Relaxed structures from a DFT study of the ligand transfer F* + AlCl(CH3)2 → CH3* + AlFCl(CH3), which hands CH3 to a top Hf atom (originally bonded to 6 F) on HfF4(100)

They can include metastable forms and reference structures, such as a clean host or a free molecule. Learned potentials proposed many of the starting structures, and made any amorphous part.

A slab (AlC2ClF128H6Hf32), relaxed in r2SCAN+rVV10 with the first 54 atoms held:
170
Lattice="12.5099 0 0 -3.1301 12.1119 0 0 0 30" pbc="T T F"
F 6.862 3.337 6
F -0.847 4.198 6.009
F -0.958 9.393 6
F 3.844 10.254 6.009
F 12.185 1.041 6.611
F 3.534 3.062 6.595
F 4.365 7.097 6.611
F 8.224 9.118 6.595
F 9.27 5.714 6.898
F 1.45 11.769 6.898
F 7.005 0.626 7.086
F -0.815 6.682 7.086
F 9.272 3.13 7.294
F 1.452 9.186 7.294
Hf 7.364 2.529 7.61
Hf 10.753 4.718 7.566
Hf -0.456 8.585 7.61
Hf 2.933 10.774 7.566
F 1.586 2.205 8.095
F 6.276 8.261 8.095
F 4.196 5.037 8.199
F 8.885 11.093 8.199
F 5.468 2.561 8.308
F 10.158 8.617 8.308
F 11.482 2.902 8.389
F 3.661 8.958 8.389
Hf -0.117 1.059 8.47
Hf 3.429 3.119 8.461
Hf 4.573 7.115 8.47
Hf 8.118 9.175 8.461
F 7.421 4.031 8.985
F -0.319 5.206 9.028
F -0.399 10.087 8.985
F 4.371 11.262 9.028
F 1.973 4.347 9.243
F 6.662 10.404 9.243
F 10.512 0.708 9.254
F 3.602 1.217 9.28
F 8.157 1.512 9.276
F 6.129 6.044 9.302
F 2.691 6.764 9.254
F 8.292 7.274 9.28
F 0.337 7.568 9.277
F -1.691 12.1 9.302
F 9.638 5.04 9.384
F 1.818 11.096 9.384
F 0.243 1.979 10.409
F 4.248 3.604 10.396
Hf 7.881 5.522 10.368
Hf 1.084 5.927 10.354
F 4.932 8.034 10.409
F 8.938 9.661 10.396
Hf 0.06 11.578 10.368
Hf 5.774 11.983 10.354
F 7.149 0.316 11.402
F 6.285 4.596 11.41
F 2.78 5.399 11.407
F -0.662 6.364 11.415
F -1.534 10.656 11.422
F 7.463 11.456 11.429
F 4.662 0.386 11.508
F 2.285 0.919 11.526
F 9.436 1.514 11.51
F 8.662 3.913 11.454
F 0.614 4.202 11.45
F 9.356 6.459 11.497
F 6.974 6.972 11.519
F 1.618 7.568 11.52
F 0.85 9.971 11.46
F 5.291 10.262 11.455
Hf 0.914 2.269 12.334
Hf 4.384 4.428 12.306
F 4.69 6.449 12.342
Hf 5.602 8.331 12.334
F 7.471 9.134 12.337
Hf 9.074 10.483 12.318
F -0.006 0.39 12.353
F 2.782 3.08 12.37
F 5.169 2.571 12.736
F 11.424 2.579 12.695
F 3.602 8.631 12.724
F 9.856 8.636 12.749
Hf 5.968 0.712 13.11
F 7.555 2.073 13.096
Hf 9.435 2.868 13.119
F 10.334 4.756 13.055
Hf 10.649 6.769 13.109
F -0.27 8.126 13.098
Hf 1.605 8.929 13.128
F 2.523 10.812 13.094
F 0.881 3.618 13.924
F 5.69 4.764 13.916
F 5.604 9.661 13.948
F -2.136 10.844 13.947
F 4.51 11.85 13.901
F 4.019 0.539 13.992
F 9.763 0.981 14.003
F 8.082 4.197 13.985
F 3.169 4.927 13.953
F -0.234 5.774 13.95
F 8.718 6.584 13.981
F 1.9 7.033 14.019
F 6.312 7.273 14.018
F 0.26 10.267 13.991
F 7.864 10.891 14.001
F 1.584 1.223 14.058
F 6.102 1.407 15.046
F 10.165 3.217 15.035
F -1.733 7.5 15.039
Hf 1.421 5.26 15.063
Hf 7.16 5.679 15.065
F 2.321 9.241 15.055
Hf 6.128 11.341 15.082
Hf -0.654 11.76 15.101
F 2.36 3.669 15.977
F 5.412 6.051 16.137
F 4.453 10.531 16.107
F 8.346 0.786 16.171
F 6.725 3.911 16.151
F -0.152 4.393 16.184
F 8.897 5.224 16.181
F 0.514 6.818 16.161
F 6.789 9.717 16.234
F -1.042 9.943 16.156
F 1.094 11.266 16.193
F -2.39 12.006 16.297
F 7.553 12.086 16.332
F 2.86 1.162 16.408
F 2.788 6.054 16.434
F 7.553 7.246 16.373
Hf 6.883 2.01 16.982
F 4.872 2.413 17.045
Hf 10.446 4.116 16.983
Hf -0.912 8.059 16.969
Hf 2.632 10.174 16.975
F 3.688 8.342 17.085
F 9.564 8.486 17.054
F 11.317 2.258 17.17
F 8.739 2.957 17.263
F 10.888 6.136 17.316
F 0.981 8.945 17.291
F 6.199 0.075 17.378
Hf 2.954 2.803 17.827
Hf 4.209 6.514 17.803
Hf 12.089 0.477 17.889
F 1.086 1.908 17.942
Hf 7.675 8.687 17.852
F 8.594 10.52 18.032
F 4.353 4.54 18.11
F 5.948 7.421 18.278
F 1.921 4.277 18.506
F 6.817 2.21 18.846
F -1.003 8.254 18.829
F 2.8 10.051 18.838
F 10.513 4.095 18.857
F 6.338 9.821 18.969
Cl 9.998 0.717 19.281
F 3.483 1.886 19.38
F 8.356 7.803 19.36
F 0.493 0.029 19.474
F 3.408 6.832 19.463
H 3.984 11.802 20.419
Al 6.374 10.869 20.477
H 8.845 10.223 20.878
C 4.58 11.198 21.105
H 4.025 10.273 21.28
C 7.934 10.314 21.471
H 7.765 9.347 21.955
H 4.619 11.735 22.057
H 8.149 11.033 22.267

A slab (AlC2ClF128H6Hf32), relaxed in r2SCAN+rVV10 with the first 54 atoms held:
170
Lattice="12.5099 0 0 -3.1301 12.1119 0 0 0 30" pbc="T T F"
F 6.862 3.337 6
F -0.847 4.198 6.009
F -0.958 9.393 6
F 3.844 10.254 6.009
F 12.185 1.041 6.611
F 3.534 3.062 6.595
F 4.365 7.097 6.611
F 8.224 9.118 6.595
F 9.27 5.714 6.898
F 1.45 11.769 6.898
F 7.005 0.626 7.086
F -0.815 6.682 7.086
F 9.272 3.13 7.294
F 1.452 9.186 7.294
Hf 7.364 2.529 7.61
Hf 10.753 4.718 7.566
Hf -0.456 8.585 7.61
Hf 2.933 10.774 7.566
F 1.586 2.205 8.095
F 6.276 8.261 8.095
F 4.196 5.037 8.199
F 8.885 11.093 8.199
F 5.468 2.561 8.308
F 10.158 8.617 8.308
F 11.482 2.902 8.389
F 3.661 8.958 8.389
Hf -0.117 1.059 8.47
Hf 3.429 3.119 8.461
Hf 4.573 7.115 8.47
Hf 8.118 9.175 8.461
F 7.421 4.031 8.985
F -0.319 5.206 9.028
F -0.399 10.087 8.985
F 4.371 11.262 9.028
F 1.973 4.347 9.243
F 6.662 10.404 9.243
F 10.512 0.708 9.254
F 3.602 1.217 9.28
F 8.157 1.512 9.276
F 6.129 6.044 9.302
F 2.691 6.764 9.254
F 8.292 7.274 9.28
F 0.337 7.568 9.277
F -1.691 12.1 9.302
F 9.638 5.04 9.384
F 1.818 11.096 9.384
F 0.243 1.979 10.409
F 4.248 3.604 10.396
Hf 7.881 5.522 10.368
Hf 1.084 5.927 10.354
F 4.932 8.034 10.409
F 8.938 9.661 10.396
Hf 0.06 11.578 10.368
Hf 5.774 11.983 10.354
F 7.149 0.316 11.4
F 6.284 4.597 11.411
F 2.78 5.399 11.407
F -0.661 6.362 11.416
F -1.534 10.655 11.421
F 7.462 11.456 11.43
F 4.662 0.385 11.509
F 2.286 0.918 11.526
F 9.436 1.512 11.512
F 8.661 3.912 11.453
F 0.613 4.201 11.45
F 9.355 6.459 11.497
F 6.974 6.972 11.518
F 1.619 7.569 11.518
F 0.852 9.973 11.46
F 5.291 10.262 11.457
Hf 0.914 2.269 12.333
Hf 4.383 4.428 12.306
F 4.689 6.449 12.342
Hf 5.602 8.331 12.335
F 7.471 9.135 12.338
Hf 9.074 10.483 12.319
F -0.006 0.39 12.354
F 2.782 3.08 12.37
F 5.169 2.571 12.737
F 11.424 2.577 12.696
F 3.602 8.631 12.728
F 9.855 8.635 12.749
F 10.335 4.755 13.05
Hf 5.97 0.712 13.11
F 7.555 2.075 13.096
Hf 9.435 2.868 13.12
Hf 10.648 6.77 13.108
F -0.27 8.125 13.093
Hf 1.604 8.928 13.127
F 2.524 10.812 13.103
F 0.879 3.619 13.923
F 5.69 4.764 13.916
F -2.137 10.843 13.945
F 4.518 11.852 13.893
F 4.018 0.542 13.99
F 9.764 0.984 14.011
F 8.083 4.198 13.986
F 3.168 4.927 13.952
F -0.241 5.773 13.958
F 8.723 6.582 13.986
F 1.895 7.029 14.015
F 6.314 7.27 14.015
F 5.607 9.657 13.953
F 0.258 10.267 13.987
F 7.862 10.888 14.006
F 1.585 1.225 14.056
F 6.105 1.402 15.046
F 10.165 3.224 15.036
F -1.728 7.509 15.036
Hf 1.419 5.26 15.065
Hf 7.159 5.679 15.066
F 2.309 9.232 15.059
Hf 6.126 11.34 15.085
Hf -0.653 11.762 15.097
F 2.362 3.669 15.972
F 6.723 3.908 16.148
F 5.414 6.051 16.139
F 4.435 10.533 16.091
F 8.346 0.78 16.179
F -0.151 4.39 16.19
F 8.89 5.225 16.19
F 0.517 6.819 16.164
F -1.04 9.951 16.159
F 1.097 11.268 16.186
F 6.763 9.724 16.265
F -2.395 12.014 16.28
F 7.553 12.084 16.333
F 2.858 1.158 16.412
F 2.792 6.056 16.429
F 7.55 7.255 16.364
Hf 6.88 2.009 16.985
F 4.87 2.411 17.046
Hf 10.443 4.118 16.986
Hf -0.912 8.062 16.966
F 9.566 8.489 17.04
Hf 2.626 10.176 16.975
F 3.679 8.346 17.093
F 11.298 2.254 17.179
F 8.737 2.954 17.265
F 10.888 6.138 17.309
F 0.976 8.949 17.298
F 6.195 0.077 17.379
Hf 2.952 2.808 17.824
Hf 4.209 6.515 17.803
Hf 12.099 0.477 17.88
F 1.074 1.933 17.921
Hf 7.686 8.682 17.857
F 8.605 10.517 18.023
F 4.359 4.541 18.108
F 5.943 7.434 18.27
F 1.927 4.29 18.5
F 6.814 2.215 18.848
F -1.014 8.256 18.826
F 2.792 10.064 18.842
F 10.509 4.103 18.86
F 6.405 9.791 19.055
Cl 10.038 0.684 19.319
F 8.378 7.742 19.327
F 0.562 0.015 19.425
F 3.464 1.888 19.381
F 3.413 6.827 19.467
Al 6.532 10.83 20.565
H 3.979 10.676 20.734
H 9.041 10.226 20.8
C 4.782 11.107 21.332
H 7.687 0.059 21.449
C 8.162 10.283 21.444
H 8.031 9.297 21.903
H 4.725 10.657 22.327
H 8.41 10.977 22.252

A slab (AlC2ClF128H6Hf32), relaxed in r2SCAN+rVV10 with the first 54 atoms held:
170
Lattice="12.5099 0 0 -3.1301 12.1119 0 0 0 30" pbc="T T F"
F 6.862 3.337 6
F -0.847 4.198 6.009
F -0.958 9.393 6
F 3.844 10.254 6.009
F 12.185 1.041 6.611
F 3.534 3.062 6.595
F 4.365 7.097 6.611
F 8.224 9.118 6.595
F 9.27 5.714 6.898
F 1.45 11.769 6.898
F 7.005 0.626 7.086
F -0.815 6.682 7.086
F 9.272 3.13 7.294
F 1.452 9.186 7.294
Hf 7.364 2.529 7.61
Hf 10.753 4.718 7.566
Hf -0.456 8.585 7.61
Hf 2.933 10.774 7.566
F 1.586 2.205 8.095
F 6.276 8.261 8.095
F 4.196 5.037 8.199
F 8.885 11.093 8.199
F 5.468 2.561 8.308
F 10.158 8.617 8.308
F 11.482 2.902 8.389
F 3.661 8.958 8.389
Hf -0.117 1.059 8.47
Hf 3.429 3.119 8.461
Hf 4.573 7.115 8.47
Hf 8.118 9.175 8.461
F 7.421 4.031 8.985
F -0.319 5.206 9.028
F -0.399 10.087 8.985
F 4.371 11.262 9.028
F 1.973 4.347 9.243
F 6.662 10.404 9.243
F 10.512 0.708 9.254
F 3.602 1.217 9.28
F 8.157 1.512 9.276
F 6.129 6.044 9.302
F 2.691 6.764 9.254
F 8.292 7.274 9.28
F 0.337 7.568 9.277
F -1.691 12.1 9.302
F 9.638 5.04 9.384
F 1.818 11.096 9.384
F 0.243 1.979 10.409
F 4.248 3.604 10.396
Hf 7.881 5.522 10.368
Hf 1.084 5.927 10.354
F 4.932 8.034 10.409
F 8.938 9.661 10.396
Hf 0.06 11.578 10.368
Hf 5.774 11.983 10.354
F 7.154 0.315 11.407
F 6.284 4.607 11.408
F 2.781 5.399 11.41
F -0.669 6.372 11.402
F 0.859 9.961 11.447
F -1.532 10.656 11.422
F 7.465 11.454 11.421
F 4.672 0.391 11.489
F 2.289 0.922 11.525
F 9.436 1.51 11.522
F 8.657 3.914 11.469
F 0.61 4.205 11.454
F 9.353 6.448 11.5
F 6.977 6.982 11.518
F 1.614 7.56 11.531
F 5.298 10.259 11.455
F -0.001 0.388 12.341
Hf 0.914 2.272 12.329
Hf 4.387 4.431 12.307
F 4.688 6.452 12.347
Hf 5.602 8.329 12.334
Hf 9.071 10.482 12.319
F 2.785 3.082 12.369
F 7.471 9.139 12.37
F 5.183 2.582 12.718
F 11.425 2.573 12.705
F 3.6 8.64 12.715
F 9.861 8.627 12.734
Hf 5.956 0.718 13.107
F 7.553 2.068 13.11
Hf 9.433 2.863 13.132
F 10.332 4.752 13.073
Hf 10.654 6.764 13.104
F -0.264 8.12 13.116
Hf 1.608 8.932 13.134
F 2.509 10.82 13.093
F 3.981 0.592 13.922
F 0.899 3.606 13.932
F 5.706 4.768 13.916
F -0.202 5.769 13.903
F 5.576 9.661 13.945
F 0.239 10.286 13.922
F -2.143 10.821 13.942
F 4.487 11.841 13.903
F 9.745 0.981 14.034
F 1.569 1.221 14.046
F 8.092 4.179 14.029
F 3.181 4.92 13.963
F 8.707 6.576 13.978
F 1.924 7.048 14.034
F 6.302 7.278 14.031
F 7.849 10.951 13.99
F 6.064 1.42 15.048
F 10.199 3.203 15.044
F -1.747 7.476 15.034
Hf 1.431 5.259 15.062
Hf 7.164 5.692 15.083
F 2.317 9.276 15.079
Hf 6.091 11.32 15.079
Hf -0.644 11.764 15.057
F 2.359 3.675 16.029
F 1.225 11.326 15.969
F 8.313 0.784 16.137
F -0.166 4.42 16.147
F 5.39 6.022 16.15
F 0.467 6.813 16.121
F 6.944 9.734 16.1
F 4.434 10.513 16.134
F 6.734 3.919 16.185
F 8.907 5.215 16.197
F -0.934 9.962 16.159
F -2.398 12.008 16.196
F 2.838 1.157 16.411
F 2.746 6.089 16.436
F 7.532 7.234 16.405
F 10.588 0.007 16.457
Hf 6.881 2.017 16.979
Hf 10.467 4.116 16.974
Hf -0.934 8.058 16.963
F 9.583 8.54 17.02
Hf 2.562 10.207 17.022
F 11.513 2.272 17.121
F 4.869 2.405 17.115
F 3.657 8.354 17.072
F 8.8 2.9 17.239
F 10.875 6.132 17.343
F 1.058 8.845 17.281
F 6.262 0.074 17.412
Hf 12.037 0.452 17.821
Hf 4.192 6.548 17.79
Hf 2.91 2.702 17.881
Hf 7.639 8.743 17.878
F 4.08 4.556 18.098
F 8.803 10.568 18.156
F 5.945 7.378 18.319
F 1.27 1.315 18.351
F 1.551 3.921 18.443
F 6.352 9.923 18.646
F 6.874 2.262 18.837
F 10.562 4.022 18.84
F -0.969 8.244 18.825
Cl 0.759 11.25 18.81
F 3.247 9.949 18.922
F 11.157 0.73 19.449
F 3.324 6.853 19.424
F 8.392 7.901 19.379
F 3.591 2.224 19.561
H 1.11 8.173 20.449
Al 2.236 10.472 20.4
H 6.67 0.561 20.54
C 1.484 8.879 21.193
C 3.165 11.934 21.25
H 2.213 8.349 21.811
H 0.638 9.133 21.84
H 4.017 11.573 21.833
H 5.638 0.354 21.943

A slab (CF127H3Hf32), relaxed in r2SCAN+rVV10 with the first 54 atoms held:
163
Lattice="12.5099 0 0 -3.1301 12.1119 0 0 0 30" pbc="T T F"
F 6.862 3.337 6
F -0.847 4.198 6.009
F -0.958 9.393 6
F 3.844 10.254 6.009
F 12.185 1.041 6.611
F 3.534 3.062 6.595
F 4.365 7.097 6.611
F 8.224 9.118 6.595
F 9.27 5.714 6.898
F 1.45 11.769 6.898
F 7.005 0.626 7.086
F -0.815 6.682 7.086
F 9.272 3.13 7.294
F 1.452 9.186 7.294
Hf 7.364 2.529 7.61
Hf 10.753 4.718 7.566
Hf -0.456 8.585 7.61
Hf 2.933 10.774 7.566
F 1.586 2.205 8.095
F 6.276 8.261 8.095
F 4.196 5.037 8.199
F 8.885 11.093 8.199
F 5.468 2.561 8.308
F 10.158 8.617 8.308
F 11.482 2.902 8.389
F 3.661 8.958 8.389
Hf -0.117 1.059 8.47
Hf 3.429 3.119 8.461
Hf 4.573 7.115 8.47
Hf 8.118 9.175 8.461
F 7.421 4.031 8.985
F -0.319 5.206 9.028
F -0.399 10.087 8.985
F 4.371 11.262 9.028
F 1.973 4.347 9.243
F 6.662 10.404 9.243
F 10.512 0.708 9.254
F 3.602 1.217 9.28
F 8.157 1.512 9.276
F 6.129 6.044 9.302
F 2.691 6.764 9.254
F 8.292 7.274 9.28
F 0.337 7.568 9.277
F -1.691 12.1 9.302
F 9.638 5.04 9.384
F 1.818 11.096 9.384
F 0.243 1.979 10.409
F 4.248 3.604 10.396
Hf 7.881 5.522 10.368
Hf 1.084 5.927 10.354
F 4.932 8.034 10.409
F 8.938 9.661 10.396
Hf 0.06 11.578 10.368
Hf 5.774 11.983 10.354
F 7.156 0.32 11.411
F 6.285 4.599 11.41
F 2.776 5.397 11.416
F -0.666 6.362 11.405
F -1.533 10.657 11.41
F 7.468 11.456 11.415
F 4.668 0.391 11.498
F 2.291 0.926 11.52
F 9.433 1.507 11.526
F 8.663 3.904 11.451
F 0.61 4.202 11.453
F 9.35 6.447 11.505
F 6.977 6.979 11.521
F 1.622 7.566 11.522
F 0.843 9.977 11.475
F 5.298 10.261 11.456
F 0.005 0.389 12.339
Hf 0.915 2.273 12.333
Hf 4.385 4.428 12.312
F 4.687 6.448 12.341
Hf 5.604 8.326 12.334
Hf 9.076 10.484 12.309
F 2.786 3.083 12.374
F 7.472 9.14 12.367
F 5.171 2.57 12.739
F 11.427 2.568 12.715
F 3.605 8.634 12.714
F 9.86 8.631 12.722
Hf 5.961 0.709 13.111
F 7.554 2.069 13.137
Hf 9.433 2.873 13.124
F 10.351 4.753 13.053
Hf 10.653 6.771 13.107
F -0.265 8.125 13.076
Hf 1.612 8.923 13.136
F 2.507 10.812 13.091
F 0.897 3.62 13.936
F 5.697 4.764 13.912
F -0.216 5.786 13.938
F 5.592 9.655 13.946
F -2.114 10.819 13.918
F 4.496 11.822 13.901
F 3.991 0.516 13.964
F 9.748 0.99 14.035
F 1.59 1.226 14.037
F 8.101 4.226 13.964
F 3.175 4.918 13.977
F 8.732 6.599 14.004
F 1.915 7.045 14.034
F 6.29 7.264 14.034
F 7.87 10.969 13.973
F 0.268 10.218 14.053
F 10.171 3.221 15.045
F -1.722 7.53 15.026
F 6.055 1.363 15.051
Hf 1.427 5.269 15.078
Hf 7.162 5.683 15.082
F 2.381 9.259 15.059
Hf 6.117 11.324 15.067
Hf -0.669 11.751 15.086
F 8.301 0.767 16.136
F 2.322 3.687 16.062
F 6.79 3.834 16.087
F 7.02 9.749 16.058
F -0.171 4.43 16.162
F 8.879 5.206 16.219
F 5.461 5.898 16.218
F 0.489 6.831 16.157
F -1.078 10.005 16.215
F 4.515 10.48 16.161
F 1.096 11.299 16.194
F -2.449 12.074 16.155
F 2.813 1.178 16.411
F 7.518 7.25 16.385
F 10.572 0.032 16.458
F 2.767 6.094 16.453
Hf 6.881 2 16.978
Hf 10.455 4.119 16.985
Hf -0.943 8.077 16.966
Hf 2.63 10.19 16.985
F 11.509 2.291 17.132
F 4.871 2.435 17.058
F 9.561 8.501 17.062
F 3.648 8.349 17.198
F 0.963 8.969 17.241
F 8.808 2.879 17.269
F 10.866 6.139 17.318
F 6.204 0.074 17.385
Hf 12.015 0.461 17.828
Hf 4.188 6.528 17.85
Hf 2.923 2.693 17.874
Hf 7.612 8.745 17.866
F 4.06 4.517 18.131
F 8.788 10.579 18.147
F 5.948 7.373 18.314
F 1.259 1.279 18.352
F 6.292 9.945 18.549
F 1.576 3.865 18.555
F 6.837 2.254 18.834
F -0.959 8.23 18.834
F 10.555 4.052 18.852
F 2.673 10.106 18.859
F 11.118 0.753 19.444
F 3.646 1.941 19.437
F 8.337 7.988 19.426
H 2.257 6.496 19.782
C 3.322 6.765 19.811
H 3.392 7.806 20.145
H 3.779 6.13 20.577
